Relaxed structures from a DFT study of Si on Y's site in Y2O3 (Ia-3)

They can include metastable forms, forms that only their symmetry keeps from distorting, and reference structures, such as a clean host or a free molecule. Many lattices were held, and may come from another functional. Learned potentials proposed many of the starting structures, and made any amorphous part.

A supercell with the defect (48 O, 1 Si and 31 Y atoms, charge +1), relaxed in HSE06:
80
Lattice="0 10.6089 0 0 0 -10.6089 -10.6089 0 0" pbc="T T T"
Y -5.315 0.041 -10.6
Y -5.29 5.323 -10.608
Y -8.024 8.274 -10.596
O -6.826 1.384 -9.568
O -3.812 3.924 -9.559
O -1.508 9.239 -9.574
O -9.11 6.654 -9.533
O -9.54 3.763 -9.27
O -6.344 9.128 -9.276
O -1.032 1.475 -9.241
O -4.252 6.8 -9.231
O -3.95 1.036 -9.129
O -6.691 4.244 -9.146
O -1.371 6.348 -9.131
O -9.231 9.58 -9.089
Y -5.296 2.653 -8.286
Y -10.606 7.96 -8.295
Y -7.618 0 -7.957
Y -2.3 -0.001 -7.956
Y -8.297 5.304 -7.957
Y -2.983 5.305 -7.957
Y -10.606 2.649 -7.618
Y -5.296 7.956 -7.627
O -9.231 1.029 -6.824
O -1.371 4.26 -6.782
O -6.691 6.364 -6.767
O -3.95 9.573 -6.784
O -4.252 3.808 -6.682
O -1.032 9.134 -6.673
O -6.345 1.481 -6.637
O -9.541 6.846 -6.643
O -9.11 3.955 -6.38
O -3.812 6.685 -6.354
O -1.508 1.37 -6.339
O -6.826 9.225 -6.345
Y -0.005 0.099 -5.265
Y -8.024 2.335 -5.317
Y -2.657 2.998 -5.294
Y -5.29 5.286 -5.305
Y -0.006 5.327 -5.289
Y -7.896 7.608 -5.286
Y -2.622 8.299 -5.299
Y -5.315 10.567 -5.313
O -1.481 6.698 -4.251
O -3.899 1.368 -4.247
O -9.79 1.787 -4.205
O -6.803 3.893 -4.241
O -1.092 3.863 -3.91
O -6.335 6.769 -3.934
O -4.252 9.112 -3.923
O -3.957 4.235 -3.798
O -9.212 6.444 -3.792
O -1.336 9.573 -3.801
O -8.791 9.606 -3.706
O -6.906 0.916 -3.618
Y -5.323 2.662 -2.976
Y -10.599 7.986 -2.897
Si -7.945 0 -2.651
Y -3.008 0 -2.652
Y -7.616 5.304 -2.652
Y -2.316 5.305 -2.652
Y -10.599 2.623 -2.408
Y -5.323 7.947 -2.329
O -6.906 9.693 -1.685
O -8.791 1.003 -1.597
O -1.336 1.035 -1.503
O -9.212 4.165 -1.512
O -3.957 6.374 -1.506
O -4.252 1.497 -1.381
O -6.336 3.841 -1.37
O -1.093 6.746 -1.394
O -1.481 3.911 -1.053
O -6.803 6.716 -1.063
O -9.791 8.821 -1.099
O -3.899 9.241 -1.057
Y -2.622 2.309 -0.005
Y -7.896 3 -0.018
Y -0.006 5.282 -0.015
Y -2.657 7.611 -0.01
Y -0.005 10.51 -0.039

A supercell with the defect (48 O, 1 Si and 31 Y atoms, charge +1), relaxed in PBEsol:
80
Lattice="0 10.6089 0 0 0 -10.6089 -10.6089 0 0" pbc="T T T"
Y -5.314 0.04 -10.601
Y -5.292 5.322 -10.608
Y -8.021 8.275 -10.595
O -6.818 1.385 -9.566
O -3.818 3.922 -9.558
O -1.499 9.237 -9.575
O -9.117 6.657 -9.533
O -9.539 3.773 -9.267
O -6.342 9.13 -9.276
O -1.034 1.472 -9.237
O -4.252 6.796 -9.23
O -3.947 1.034 -9.133
O -6.694 4.242 -9.148
O -1.374 6.348 -9.136
O -9.228 9.578 -9.09
Y -5.296 2.652 -8.29
Y -10.606 7.959 -8.299
Y -7.611 0 -7.957
Y -2.295 -0.001 -7.956
Y -8.303 5.304 -7.957
Y -2.988 5.305 -7.957
Y -10.607 2.65 -7.615
Y -5.296 7.957 -7.623
O -9.228 1.031 -6.822
O -1.374 4.26 -6.777
O -6.694 6.366 -6.765
O -3.948 9.575 -6.78
O -4.252 3.812 -6.684
O -1.034 9.137 -6.676
O -6.343 1.479 -6.637
O -9.54 6.836 -6.646
O -9.117 3.951 -6.38
O -3.817 6.687 -6.355
O -1.499 1.371 -6.338
O -6.819 9.224 -6.347
Y -0.001 0.097 -5.267
Y -8.021 2.334 -5.318
Y -2.657 3 -5.294
Y -5.292 5.287 -5.305
Y -0.006 5.326 -5.288
Y -7.898 7.607 -5.289
Y -2.623 8.304 -5.299
Y -5.314 10.568 -5.312
O -3.896 1.369 -4.246
O -9.778 1.775 -4.194
O -6.799 3.895 -4.241
O -1.479 6.697 -4.249
O -1.092 3.857 -3.91
O -6.337 6.768 -3.933
O -4.25 9.115 -3.921
O -3.956 4.234 -3.802
O -9.212 6.445 -3.797
O -1.338 9.573 -3.807
O -8.807 9.598 -3.718
O -6.903 0.924 -3.623
Y -5.322 2.662 -2.978
Y -10.598 7.989 -2.906
Si -7.957 0.001 -2.65
Y -3.008 0 -2.652
Y -7.616 5.304 -2.652
Y -2.314 5.305 -2.652
Y -10.599 2.621 -2.399
Y -5.322 7.947 -2.326
O -6.903 9.687 -1.678
O -8.808 1.012 -1.582
O -1.338 1.035 -1.497
O -9.212 4.164 -1.508
O -3.956 6.375 -1.502
O -4.25 1.494 -1.383
O -6.337 3.841 -1.372
O -1.092 6.752 -1.395
O -1.48 3.912 -1.055
O -6.8 6.714 -1.064
O -9.779 8.833 -1.109
O -3.896 9.24 -1.059
Y -2.623 2.305 -0.005
Y -7.898 3.001 -0.015
Y -0.006 5.283 -0.016
Y -2.657 7.609 -0.01
Y -0.001 10.512 -0.037

A supercell with the defect (48 O, 1 Si and 31 Y atoms, charge +1), relaxed in RPBE:
80
Lattice="0 10.6089 0 0 0 -10.6089 -10.6089 0 0" pbc="T T T"
Y -5.313 0.038 -10.603
Y -5.295 5.32 -10.606
Y -8.016 8.271 -10.596
O -6.835 1.374 -9.576
O -3.805 3.925 -9.565
O -1.509 9.246 -9.585
O -9.103 6.65 -9.539
O -9.548 3.75 -9.278
O -6.333 9.114 -9.281
O -1.023 1.485 -9.243
O -4.259 6.808 -9.233
O -3.952 1.026 -9.12
O -6.693 4.243 -9.137
O -1.368 6.342 -9.122
O -9.23 9.588 -9.081
Y -5.298 2.651 -8.285
Y -10.605 7.961 -8.295
Y -7.615 0 -7.956
Y -2.299 -0.001 -7.956
Y -8.292 5.304 -7.957
Y -2.982 5.305 -7.957
Y -10.605 2.648 -7.619
Y -5.299 7.957 -7.628
O -9.23 1.022 -6.832
O -1.368 4.266 -6.791
O -6.693 6.366 -6.776
O -3.952 9.583 -6.793
O -4.259 3.801 -6.68
O -1.023 9.123 -6.67
O -6.334 1.494 -6.631
O -9.548 6.859 -6.635
O -9.103 3.959 -6.374
O -1.509 1.363 -6.328
O -3.805 6.684 -6.347
O -6.836 9.234 -6.337
Y -10.599 0.084 -5.264
Y -8.016 2.338 -5.318
Y -2.657 2.992 -5.295
Y -5.295 5.289 -5.306
Y -0.006 5.328 -5.289
Y -7.909 7.627 -5.278
Y -2.623 8.298 -5.3
Y -5.314 10.571 -5.31
O -3.882 1.366 -4.253
O -1.492 6.694 -4.256
O -9.776 1.773 -4.194
O -6.812 3.901 -4.247
O -1.089 3.849 -3.912
O -6.334 6.784 -3.937
O -4.256 9.104 -3.925
O -3.962 4.242 -3.79
O -9.219 6.44 -3.781
O -1.331 9.579 -3.795
O -8.788 9.597 -3.73
O -6.893 0.924 -3.618
Y -5.323 2.661 -2.975
Y -10.6 7.989 -2.899
Si -7.946 0 -2.652
Y -2.998 0 -2.652
Y -7.623 5.304 -2.652
Y -2.322 5.305 -2.652
Y -10.601 2.62 -2.405
Y -5.323 7.948 -2.329
O -6.893 9.685 -1.686
O -8.789 1.012 -1.573
O -1.331 1.029 -1.509
O -9.219 4.169 -1.523
O -3.962 6.367 -1.514
O -4.256 1.506 -1.379
O -6.334 3.826 -1.367
O -1.089 6.76 -1.392
O -6.813 6.708 -1.057
O -9.777 8.835 -1.109
O -3.882 9.243 -1.052
O -1.492 3.915 -1.048
Y -2.623 2.311 -0.003
Y -7.908 2.981 -0.026
Y -0.006 5.281 -0.016
Y -2.657 7.617 -0.01
Y -10.599 10.525 -0.04

A supercell with the defect (48 O, 1 Si and 31 Y atoms, charge +1), relaxed in r2SCAN:
80
Lattice="0 10.6089 0 0 0 -10.6089 -10.6089 0 0" pbc="T T T"
Y -5.315 0.038 -10.605
Y -5.296 5.32 -10.606
Y -8.017 8.273 -10.596
O -6.825 1.38 -9.572
O -3.815 3.921 -9.562
O -1.502 9.239 -9.578
O -9.112 6.655 -9.536
O -9.543 3.76 -9.272
O -6.339 9.126 -9.278
O -1.024 1.475 -9.241
O -4.257 6.798 -9.228
O -3.946 1.033 -9.131
O -6.697 4.241 -9.146
O -1.374 6.346 -9.131
O -9.226 9.583 -9.088
Y -5.299 2.652 -8.287
Y -10.606 7.961 -8.296
Y -7.615 0.001 -7.956
Y -2.299 0 -7.957
Y -8.296 5.304 -7.957
Y -2.985 5.304 -7.957
Y -10.606 2.648 -7.617
Y -5.299 7.958 -7.626
O -9.226 1.026 -6.823
O -1.374 4.262 -6.782
O -6.696 6.367 -6.767
O -3.946 9.579 -6.782
O -4.256 3.809 -6.684
O -1.025 9.136 -6.673
O -6.339 1.485 -6.634
O -9.544 6.848 -6.641
O -9.113 3.954 -6.377
O -3.815 6.688 -6.352
O -1.503 1.369 -6.336
O -6.825 9.229 -6.342
Y -10.604 0.088 -5.264
Y -8.018 2.336 -5.316
Y -2.657 2.995 -5.295
Y -5.295 5.288 -5.307
Y -0.006 5.326 -5.288
Y -7.906 7.623 -5.28
Y -2.623 8.3 -5.3
Y -5.315 10.572 -5.308
O -1.483 6.699 -4.25
O -3.89 1.369 -4.248
O -9.779 1.774 -4.194
O -6.804 3.895 -4.243
O -1.09 3.856 -3.91
O -6.337 6.774 -3.932
O -4.254 9.112 -3.921
O -3.957 4.238 -3.798
O -9.214 6.442 -3.792
O -1.336 9.574 -3.803
O -8.791 9.604 -3.713
O -6.903 0.92 -3.616
Y -5.323 2.661 -2.975
Y -10.599 7.988 -2.9
Si -7.944 0.001 -2.651
Y -7.621 5.304 -2.652
Y -2.321 5.305 -2.652
Y -3 10.608 -2.652
Y -10.601 2.621 -2.404
Y -5.323 7.948 -2.329
O -6.902 9.691 -1.687
O -8.792 1.005 -1.589
O -1.336 1.032 -1.502
O -9.214 4.167 -1.513
O -3.958 6.371 -1.505
O -4.254 1.494 -1.384
O -6.338 3.835 -1.372
O -1.09 6.753 -1.394
O -1.483 3.91 -1.054
O -6.805 6.714 -1.061
O -9.778 8.834 -1.109
O -3.89 9.239 -1.056
Y -2.624 2.309 -0.004
Y -7.906 2.986 -0.025
Y -0.006 5.283 -0.016
Y -2.658 7.614 -0.009
Y -10.603 10.521 -0.039
